Relaxed structures from a DFT study of P on Si's site next to interstitial O in Si3N4 (P63/m)

They can include metastable forms and reference structures, such as a clean host or a free molecule. Learned potentials proposed many of the starting structures, and made any amorphous part.

A periodic cell (N96OPSi71, charge -1), relaxed in DD-r2SCAN (24.8% exact exchange):
169
Lattice="0 -13.1054 0 11.3496 -6.5527 0 -3.7832 6.5527 11.5686" pbc="T T T"
N 8.584 -15.268 0.706
Si 5.371 -14.616 0.718
Si 9.98 -14.254 0.701
N 5.182 -12.904 0.717
N 1.366 -11.155 0.722
N 8.931 -11.144 0.719
Si -0.208 -10.444 0.719
Si 7.351 -10.438 0.744
N 0 -8.739 0.702
N 4.784 -8.735 0.743
N 7.555 -8.724 0.73
Si 1.58 -8.066 0.723
Si 9.147 -8.063 0.742
N 1.403 -6.349 0.726
N 8.95 -6.343 0.725
N 5.159 -4.541 0.72
Si 3.563 -3.88 0.729
N 1.022 -2.174 0.719
N 3.785 -2.176 0.72
Si 2.406 -1.152 0.724
Si 6.174 -7.711 0.801
N 9.956 -13.323 2.146
N 10.345 -17.486 2.165
Si 7.791 -15.754 2.162
N 6.212 -15.056 2.16
N 2.369 -13.325 2.174
Si 5.177 -11.972 2.174
Si 2.187 -11.616 2.173
Si 9.759 -11.604 2.173
N 3.776 -10.959 2.176
N 6.552 -10.957 2.17
Si 3.962 -9.27 2.158
N 2.393 -8.554 2.162
N 10.008 -8.477 2.163
N 6.013 -6.716 2.236
Si 1.362 -5.4 2.177
Si 8.959 -5.411 2.18
Si 5.994 -4.955 2.168
N -0.008 -4.363 2.158
N 2.757 -4.371 2.168
N 7.592 -4.362 2.15
Si 0.202 -2.654 2.172
N 8.591 -15.267 3.612
Si 5.366 -14.639 3.615
Si 9.995 -14.248 3.609
N 5.182 -12.921 3.615
N 1.362 -11.165 3.618
N 8.923 -11.229 3.612
Si -0.204 -10.441 3.615
Si 7.376 -10.382 3.614
N 4.809 -8.799 3.614
N 7.629 -8.781 3.617
N 0.011 -8.74 3.613
Si 9.093 -8.088 3.617
Si 1.596 -8.045 3.614
P 5.183 -7.19 3.615
O 3.86 -6.534 3.615
N 1.283 -6.346 3.615
N 8.997 -6.337 3.616
N 5.248 -4.396 3.615
Si 3.578 -3.91 3.617
N 1.017 -2.179 3.62
N 3.778 -2.189 3.618
Si 2.404 -1.165 3.623
N 6.013 -6.716 4.994
Si 5.177 -11.972 5.056
Si 2.188 -11.617 5.064
N 3.776 -10.959 5.055
N 6.552 -10.957 5.059
Si 3.962 -9.27 5.07
N 2.393 -8.554 5.066
N -1.394 -6.769 5.07
Si 1.362 -5.4 5.054
Si 8.958 -5.412 5.051
Si -1.59 -5.05 5.052
Si 5.994 -4.955 5.063
N -0.008 -4.362 5.076
N 2.757 -4.37 5.065
N 7.592 -4.362 5.077
Si 0.203 -2.654 5.068
Si 7.79 -2.65 5.063
N 6.212 -1.95 5.07
N -1.341 -1.924 5.072
N 2.369 -0.22 5.072
N -1.005 2.171 5.065
Si 6.174 -7.711 6.429
N 8.583 -15.269 6.517
N 5.181 -12.904 6.513
N 1.366 -11.157 6.514
N 8.932 -11.142 6.506
Si -0.208 -10.446 6.511
Si 7.351 -10.438 6.484
N 0 -8.74 6.522
N 4.785 -8.735 6.485
N 7.555 -8.724 6.502
Si 1.58 -8.066 6.504
Si 9.147 -8.064 6.492
Si -1.371 -7.702 6.512
N 1.404 -6.348 6.505
N 8.949 -6.344 6.506
N 5.158 -4.541 6.511
Si 3.562 -3.879 6.506
N 1.022 -2.172 6.523
N 3.785 -2.175 6.517
Si 5.37 -1.51 6.513
Si 2.407 -1.151 6.525
N 3.781 -10.92 7.95
N 6.552 -10.936 7.947
Si 3.991 -9.213 7.943
N 6.147 -6.758 7.898
Si 1.373 -5.401 7.95
Si -1.587 -5.036 7.948
Si 5.977 -5.038 7.944
Si 5.16 -11.953 7.951
N 2.414 -8.512 7.951
N -1.401 -6.755 7.957
N -0.001 -4.366 7.962
N 2.77 -4.385 7.956
N 7.561 -4.367 7.959
Si 0.207 -2.657 7.959
Si 7.773 -2.66 7.959
N -1.371 -1.955 7.952
N 6.2 -1.954 7.963
N 2.381 -0.207 7.978
Si -2.416 1.15 7.951
Si 2.2 1.507 7.961
N -1.015 2.162 7.956
Si 7.354 -10.442 9.392
N 0 -8.738 9.401
N 4.797 -8.714 9.384
N 7.563 -8.733 9.388
Si 1.583 -8.061 9.396
Si -1.376 -7.701 9.401
Si 6.192 -7.694 9.362
N 1.401 -6.344 9.398
N -2.417 -4.59 9.399
N 5.148 -4.594 9.394
Si 3.572 -3.889 9.405
N 1.011 -2.16 9.412
N 3.781 -2.18 9.41
Si -2.202 -1.51 9.395
Si 5.365 -1.507 9.408
Si 2.407 -1.145 9.436
N -2.387 0.207 9.4
N 5.179 0.209 9.401
N 1.367 1.956 9.405
Si -0.211 2.659 9.403
N -2.771 4.388 9.404
Si 5.153 -11.954 10.849
N 3.78 -10.918 10.835
N 6.552 -10.94 10.841
Si 3.994 -9.21 10.833
N 2.419 -8.507 10.837
N -1.402 -6.757 10.846
N 6.165 -6.756 10.819
Si 1.377 -5.4 10.847
Si -1.585 -5.042 10.844
Si 5.978 -5.039 10.844
N -0.002 -4.368 10.85
N 2.769 -4.381 10.85
N 7.564 -4.368 10.842
N -1.371 -1.959 10.843
Si -2.413 1.149 10.85
N -1.014 2.163 10.848
Si 0.206 -2.66 10.852
Si 7.771 -2.659 10.852
N 6.194 -1.955 10.852
N 2.365 -0.206 10.9
Si 2.196 1.514 10.856

A periodic cell (N96OPSi71, charge +1), relaxed in r2SCAN:
169
Lattice="0 -13.173 0 11.4081 -6.5865 0 -3.8027 6.5865 11.6245" pbc="T T T"
N 8.633 -15.355 0.728
Si 5.392 -14.691 0.724
Si 10.025 -14.322 0.72
N 5.202 -12.969 0.722
N 1.374 -11.201 0.718
N 8.979 -11.199 0.727
Si -0.194 -10.484 0.713
Si 7.394 -10.493 0.727
N 0.005 -8.776 0.74
N 4.827 -8.77 0.722
N 7.608 -8.772 0.731
Si 1.601 -8.093 0.724
Si 9.203 -8.1 0.728
Si 6.22 -7.738 0.723
N 1.41 -6.374 0.73
N 9.056 -6.361 0.745
N 5.182 -4.607 0.728
Si 3.595 -3.907 0.723
N 1.017 -2.172 0.73
N 3.8 -2.191 0.728
Si 2.418 -1.154 0.725
Si 2.229 -11.656 2.144
Si 7.813 -15.837 2.176
N 6.232 -15.139 2.177
N 2.38 -13.37 2.182
N 10.003 -13.375 2.175
Si 5.183 -12.031 2.176
Si 9.817 -11.645 2.176
N 3.803 -10.978 2.182
N 6.583 -11.016 2.173
Si 4.026 -9.261 2.175
N 10.03 -8.576 2.178
N 2.442 -8.546 2.177
N 6.174 -6.792 2.175
Si 1.385 -5.418 2.176
Si 8.963 -5.447 2.211
Si 6.016 -5.067 2.178
N 0.002 -4.388 2.183
N 2.791 -4.407 2.179
N 7.616 -4.381 2.185
Si 0.213 -2.673 2.182
N 10.442 -17.561 2.262
N 8.633 -15.35 3.63
Si 5.4 -14.701 3.635
Si 10.002 -14.305 3.624
N 5.198 -12.979 3.63
N 8.978 -11.21 3.632
N 1.36 -11.141 3.602
Si 7.376 -10.54 3.635
P -0.102 -10.39 3.554
N 0.034 -8.768 3.584
N 4.817 -8.762 3.633
N 7.572 -8.833 3.636
Si 9.159 -8.179 3.614
Si 1.656 -8.057 3.629
Si 6.226 -7.748 3.626
N 8.818 -6.481 3.572
N 1.409 -6.362 3.636
N 5.193 -4.604 3.636
Si 3.6 -3.905 3.631
N 1.011 -2.163 3.636
N 3.802 -2.188 3.633
Si 2.418 -1.151 3.634
N -0.83 -10.683 5.001
Si 5.164 -12.037 5.084
Si 2.208 -11.637 5.102
N 3.792 -10.976 5.069
N 6.576 -11.045 5.085
Si 4.02 -9.26 5.086
N 2.435 -8.541 5.087
N -1.393 -6.791 5.079
N 6.209 -6.796 5.087
Si 8.815 -5.702 5.109
Si 1.385 -5.4 5.088
Si -1.587 -5.059 5.083
Si 6.017 -5.066 5.089
N -0.003 -4.374 5.084
N 2.792 -4.398 5.081
N 7.656 -4.426 5.093
Si 0.196 -2.653 5.088
Si 7.843 -2.697 5.091
N -1.406 -1.969 5.092
N 6.247 -1.994 5.086
N 2.375 -0.183 5.078
O -0.906 1.05 5.157
N 8.644 -15.355 6.542
N 5.194 -12.976 6.541
N 1.397 -11.162 6.549
N 8.978 -11.213 6.535
Si 7.374 -10.549 6.539
N 4.816 -8.767 6.538
N 7.565 -8.844 6.541
Si 1.629 -8.052 6.549
Si 6.225 -7.752 6.548
Si -1.385 -7.714 6.55
N 1.434 -6.343 6.537
N 5.184 -4.607 6.536
Si 3.595 -3.903 6.538
N 1.01 -2.161 6.538
N 3.8 -2.187 6.529
Si 5.399 -1.527 6.538
Si 2.416 -1.145 6.536
Si -0.134 -10.389 6.588
N 0.032 -8.698 6.569
Si 9.149 -8.185 6.571
N 8.779 -6.5 6.63
N -1.024 2.173 7.949
Si 5.176 -12.03 7.999
N 3.805 -10.978 7.995
N 6.584 -11.026 8.004
Si 4.017 -9.261 7.996
N 2.442 -8.539 7.996
N -1.421 -6.779 8.001
N 6.158 -6.797 7.998
Si 1.388 -5.414 7.998
Si -1.592 -5.057 7.994
Si 6.007 -5.07 7.996
N 0.001 -4.386 7.992
N 2.789 -4.397 7.993
N 7.599 -4.388 7.996
Si 0.212 -2.671 7.993
Si 7.818 -2.674 7.996
N -1.383 -1.993 8.005
N 6.235 -1.964 7.993
N 2.391 -0.2 7.989
Si -2.448 1.139 7.991
Si 2.219 1.521 8.002
Si 7.391 -10.494 9.445
N -0.002 -8.785 9.437
N 7.601 -8.777 9.448
Si 1.592 -8.101 9.445
Si -1.383 -7.74 9.447
Si 6.214 -7.74 9.447
N 1.408 -6.376 9.443
N -2.432 -4.607 9.445
N 5.177 -4.61 9.448
Si 3.594 -3.905 9.448
N 1.018 -2.169 9.444
N 3.804 -2.19 9.445
Si 5.396 -1.518 9.448
Si 2.422 -1.151 9.444
N 1.369 1.972 9.443
Si -0.22 2.67 9.437
N -2.781 4.409 9.448
N 4.825 -8.775 9.451
Si -2.214 -1.516 9.452
N -2.384 0.211 9.454
N 5.206 0.205 9.458
Si 5.183 -12.014 10.905
N 3.8 -10.979 10.905
N 6.584 -10.988 10.912
Si 4.011 -9.264 10.899
N 2.428 -8.555 10.898
N -1.412 -6.79 10.899
N 6.195 -6.788 10.899
Si 1.383 -5.428 10.897
Si -1.588 -5.067 10.884
Si 6.013 -5.062 10.898
N -0.001 -4.389 10.898
N 2.783 -4.404 10.899
N 7.605 -4.388 10.902
Si 0.212 -2.673 10.895
Si 7.815 -2.672 10.9
N -1.375 -1.969 10.903
N 6.232 -1.964 10.901
N 2.393 -0.202 10.897
Si -2.422 1.161 10.9
Si 2.207 1.522 10.898
N -1.019 2.179 10.895

A periodic cell (N96OPSi71, net moment 1 μB), relaxed in r2SCAN:
169
Lattice="0 -13.173 0 11.4081 -6.5865 0 -3.8027 6.5865 11.6245" pbc="T T T"
N 8.627 -15.346 0.709
Si 5.398 -14.692 0.721
Si 10.03 -14.331 0.7
N 5.212 -12.969 0.721
N 1.372 -11.212 0.726
N 8.979 -11.203 0.722
Si -0.208 -10.498 0.72
Si 7.394 -10.503 0.745
N -0.001 -8.785 0.698
N 4.807 -8.782 0.747
Si 1.586 -8.108 0.724
Si 9.199 -8.095 0.744
N 1.411 -6.383 0.73
N 8.999 -6.374 0.729
N 5.183 -4.565 0.725
Si 3.579 -3.898 0.732
N 1.021 -2.178 0.725
N 3.803 -2.186 0.725
Si 2.419 -1.154 0.728
N 7.594 -8.769 0.837
Si 6.188 -7.742 0.813
N 10.398 -17.579 2.175
Si 7.829 -15.83 2.172
N 6.243 -15.132 2.171
N 2.382 -13.39 2.185
N 10.005 -13.395 2.154
Si 5.188 -12.041 2.183
Si 2.195 -11.674 2.183
Si 9.822 -11.674 2.173
N 3.795 -11.013 2.189
N 6.588 -11.021 2.183
Si 3.976 -9.315 2.168
N 2.403 -8.597 2.172
N 10.058 -8.53 2.178
Si 1.374 -5.433 2.188
Si 9.002 -5.427 2.183
Si 6.022 -4.972 2.179
N -0.006 -4.388 2.169
N 2.766 -4.388 2.179
N 7.63 -4.382 2.164
Si 0.218 -2.678 2.181
N 6.038 -6.746 2.255
N 8.633 -15.343 3.63
Si 5.393 -14.718 3.633
Si 10.045 -14.326 3.625
N 5.211 -12.988 3.632
N 8.981 -11.291 3.629
N 1.368 -11.222 3.637
Si -0.204 -10.495 3.633
Si 7.416 -10.542 3.631
N 0.008 -8.787 3.627
N 4.838 -8.838 3.631
N 7.683 -8.845 3.634
Si 1.599 -8.088 3.631
Si 9.223 -8.089 3.635
P 5.178 -7.21 3.632
O 3.848 -6.554 3.633
N 1.281 -6.381 3.633
N 9.036 -6.368 3.633
N 5.27 -4.413 3.633
Si 3.591 -3.924 3.635
N 1.019 -2.183 3.638
N 3.795 -2.197 3.638
Si 2.418 -1.164 3.641
N 6.038 -6.746 5.009
Si 5.188 -12.041 5.081
Si 2.195 -11.675 5.09
N 3.795 -11.013 5.077
N 6.589 -11.021 5.079
Si 3.976 -9.315 5.094
N 2.403 -8.597 5.089
N -1.404 -6.807 5.095
Si 1.374 -5.432 5.079
Si 9.002 -5.427 5.082
Si -1.585 -5.087 5.085
Si 6.021 -4.972 5.086
N -0.005 -4.387 5.099
N 2.766 -4.387 5.091
N 7.629 -4.382 5.099
Si 0.219 -2.677 5.094
Si 7.829 -2.658 5.088
N 6.242 -1.96 5.096
N -1.349 -1.943 5.092
N 2.383 -0.218 5.099
N -1.01 2.179 5.089
N 7.595 -8.769 6.429
N 8.625 -15.347 6.55
N 5.212 -12.969 6.544
N 1.372 -11.216 6.548
N 8.981 -11.199 6.535
Si -0.208 -10.5 6.545
Si 7.394 -10.503 6.516
N 4.809 -8.783 6.514
Si 1.586 -8.108 6.536
Si 9.2 -8.095 6.525
Si -1.379 -7.746 6.546
Si 6.188 -7.742 6.451
N 1.413 -6.381 6.537
N 8.997 -6.375 6.536
N 5.182 -4.565 6.541
Si 3.579 -3.897 6.539
Si 5.397 -1.519 6.547
N -0.001 -8.786 6.551
N 1.022 -2.176 6.553
N 3.803 -2.185 6.556
Si 2.42 -1.153 6.56
N 6.183 -6.797 7.927
Si 5.184 -12.013 7.989
N 3.8 -10.976 7.987
N 6.586 -10.985 7.978
Si 4.007 -9.261 7.983
N 2.425 -8.555 7.989
N -1.409 -6.79 7.996
Si 1.382 -5.429 7.989
Si -1.593 -5.065 7.991
Si 6.008 -5.065 7.979
N -0.002 -4.388 7.998
N 2.782 -4.403 7.996
N 7.6 -4.39 7.996
Si 0.206 -2.671 7.997
Si 7.812 -2.673 7.999
N -1.385 -1.968 7.984
N 6.228 -1.966 8.004
N 2.396 -0.208 8.021
Si -2.427 1.159 7.993
Si 2.21 1.515 8.002
N -1.021 2.173 7.996
Si 7.394 -10.496 9.435
N -0.001 -8.782 9.446
N 4.82 -8.759 9.428
N 7.602 -8.778 9.403
Si 1.59 -8.101 9.442
Si -1.384 -7.742 9.448
Si 6.22 -7.736 9.403
N 1.412 -6.375 9.445
N -2.43 -4.614 9.444
N 5.173 -4.623 9.437
Si -2.214 -1.515 9.439
N -2.399 0.208 9.445
N 5.212 0.212 9.445
Si -0.212 2.673 9.45
Si 3.592 -3.91 9.451
N 1.011 -2.168 9.456
N 3.8 -2.191 9.485
Si 5.393 -1.513 9.454
Si 2.416 -1.151 9.485
N 1.372 1.962 9.454
N -2.79 4.413 9.451
Si 5.181 -12.011 10.897
N 3.799 -10.975 10.89
N 6.586 -10.995 10.89
Si 4.012 -9.257 10.885
N 2.43 -8.551 10.89
N -1.41 -6.791 10.899
N 6.197 -6.793 10.867
Si 1.382 -5.426 10.9
Si -1.594 -5.069 10.897
Si 6.011 -5.069 10.89
N -0.003 -4.389 10.903
N 2.782 -4.396 10.908
N 7.602 -4.391 10.897
Si 0.202 -2.674 10.902
Si 7.81 -2.674 10.904
N -1.381 -1.969 10.893
N 6.219 -1.97 10.911
Si -2.424 1.155 10.903
Si 2.207 1.522 10.911
N -1.021 2.176 10.901
N 2.383 -0.211 10.961

A periodic cell (N96OPSi71, charge -1), relaxed in r2SCAN:
169
Lattice="0 -13.173 0 11.4081 -6.5865 0 -3.8027 6.5865 11.6245" pbc="T T T"
N 8.628 -15.345 0.71
Si 5.399 -14.691 0.722
Si 10.032 -14.327 0.705
N 5.209 -12.97 0.72
N 1.372 -11.213 0.726
N 8.977 -11.202 0.723
Si -0.209 -10.499 0.722
Si 7.389 -10.493 0.747
N 0 -8.785 0.706
N 4.809 -8.779 0.747
N 7.594 -8.769 0.734
Si 1.588 -8.108 0.726
Si 9.194 -8.105 0.746
N 1.411 -6.382 0.73
N 8.996 -6.376 0.729
N 5.186 -4.563 0.723
Si 3.581 -3.9 0.732
N 1.027 -2.184 0.722
N 3.805 -2.187 0.724
Si 2.418 -1.158 0.728
Si 6.206 -7.751 0.803
N 10.397 -17.577 2.176
Si 7.831 -15.835 2.172
N 6.245 -15.131 2.17
N 2.38 -13.393 2.184
N 10.007 -13.391 2.157
Si 5.204 -12.033 2.184
Si 2.198 -11.676 2.183
Si 9.81 -11.664 2.184
N 3.796 -11.016 2.186
N 6.586 -11.014 2.181
Si 3.982 -9.318 2.168
N 2.405 -8.598 2.172
N 10.061 -8.519 2.174
N 6.047 -6.749 2.245
Si 1.368 -5.428 2.188
Si 9.004 -5.44 2.191
Si 6.026 -4.98 2.178
N -0.008 -4.385 2.168
N 2.771 -4.394 2.179
N 7.632 -4.384 2.161
Si 0.203 -2.668 2.182
N 8.635 -15.344 3.63
Si 5.394 -14.713 3.633
Si 10.046 -14.322 3.626
N 5.209 -12.987 3.632
N 8.968 -11.288 3.63
N 1.368 -11.223 3.636
Si -0.205 -10.496 3.633
Si 7.415 -10.434 3.632
N 0.01 -8.785 3.63
N 4.838 -8.85 3.632
N 7.667 -8.825 3.634
Si 1.604 -8.088 3.631
Si 9.139 -8.131 3.635
P 5.209 -7.228 3.632
O 3.876 -6.568 3.633
N 1.289 -6.38 3.633
N 9.042 -6.371 3.633
N 5.275 -4.416 3.633
Si 3.596 -3.928 3.634
N 1.022 -2.189 3.637
N 3.797 -2.199 3.635
Si 2.416 -1.17 3.64
N 6.047 -6.749 5.02
Si 5.204 -12.033 5.081
Si 2.198 -11.677 5.089
N 3.796 -11.016 5.08
N 6.586 -11.015 5.083
Si 3.982 -9.318 5.095
N 2.405 -8.598 5.09
N -1.402 -6.804 5.095
Si 1.369 -5.427 5.078
Si 9.004 -5.44 5.075
Si -1.598 -5.077 5.076
Si 6.025 -4.98 5.088
N -0.008 -4.385 5.101
N 2.771 -4.393 5.09
N 7.631 -4.384 5.102
Si 0.204 -2.667 5.093
Si 7.83 -2.663 5.087
N 6.244 -1.958 5.095
N -1.347 -1.933 5.096
N 2.38 -0.221 5.097
N -1.011 2.181 5.09
N 8.627 -15.347 6.548
N 5.208 -12.97 6.545
N 1.372 -11.215 6.546
N 8.978 -11.2 6.537
Si -0.209 -10.5 6.543
Si 7.389 -10.492 6.515
N 4.81 -8.78 6.516
N 7.595 -8.77 6.533
Si 1.588 -8.108 6.535
Si 9.195 -8.106 6.523
Si 6.206 -7.751 6.462
Si -1.378 -7.742 6.543
N 1.412 -6.382 6.536
N 8.995 -6.377 6.538
N 5.185 -4.563 6.542
Si 3.581 -3.899 6.537
N 3.805 -2.187 6.548
Si 5.398 -1.518 6.544
N 0 -8.786 6.553
N 1.027 -2.183 6.554
Si 2.419 -1.157 6.557
N 6.178 -6.792 7.937
Si 5.186 -12.015 7.99
N 3.801 -10.976 7.988
N 6.586 -10.993 7.985
Si 4.011 -9.26 7.982
N 2.427 -8.555 7.989
N -1.408 -6.789 7.996
Si 1.381 -5.429 7.988
Si -1.595 -5.062 7.987
Si 6.007 -5.064 7.983
N -0.001 -4.389 8
N 2.784 -4.409 7.994
N 7.6 -4.389 7.997
Si 0.208 -2.67 7.998
Si 7.814 -2.673 7.997
N -1.378 -1.965 7.99
N 6.232 -1.963 8.001
N 2.393 -0.207 8.017
Si -2.428 1.155 7.989
Si 2.211 1.515 7.999
N -1.021 2.172 7.995
Si 7.392 -10.496 9.437
N 0 -8.783 9.446
N 4.822 -8.758 9.429
N 7.602 -8.778 9.434
Si 1.591 -8.102 9.441
Si -1.383 -7.741 9.446
Si 6.224 -7.734 9.408
N 1.409 -6.378 9.443
N -2.43 -4.614 9.445
N 5.174 -4.618 9.44
Si -2.213 -1.518 9.44
N -2.399 0.207 9.445
N 5.206 0.21 9.447
Si -0.212 2.672 9.448
N -2.785 4.411 9.449
Si 3.59 -3.909 9.45
N 1.016 -2.171 9.457
N 3.801 -2.191 9.455
Si 5.393 -1.515 9.453
Si 2.42 -1.151 9.481
N 1.373 1.966 9.451
Si 5.179 -12.016 10.902
N 3.799 -10.974 10.888
N 6.585 -10.998 10.894
Si 4.014 -9.258 10.886
N 2.432 -8.55 10.89
N -1.41 -6.792 10.898
N 6.196 -6.791 10.872
Si 1.384 -5.428 10.9
Si -1.593 -5.068 10.897
Si 6.009 -5.064 10.897
N -0.002 -4.39 10.902
N 2.783 -4.405 10.902
N 7.603 -4.39 10.895
Si 0.207 -2.673 10.905
Si 7.811 -2.673 10.904
N -1.377 -1.969 10.896
N 6.227 -1.965 10.904
Si -2.425 1.155 10.902
Si 2.207 1.522 10.909
N -1.019 2.173 10.9
N 2.376 -0.206 10.952
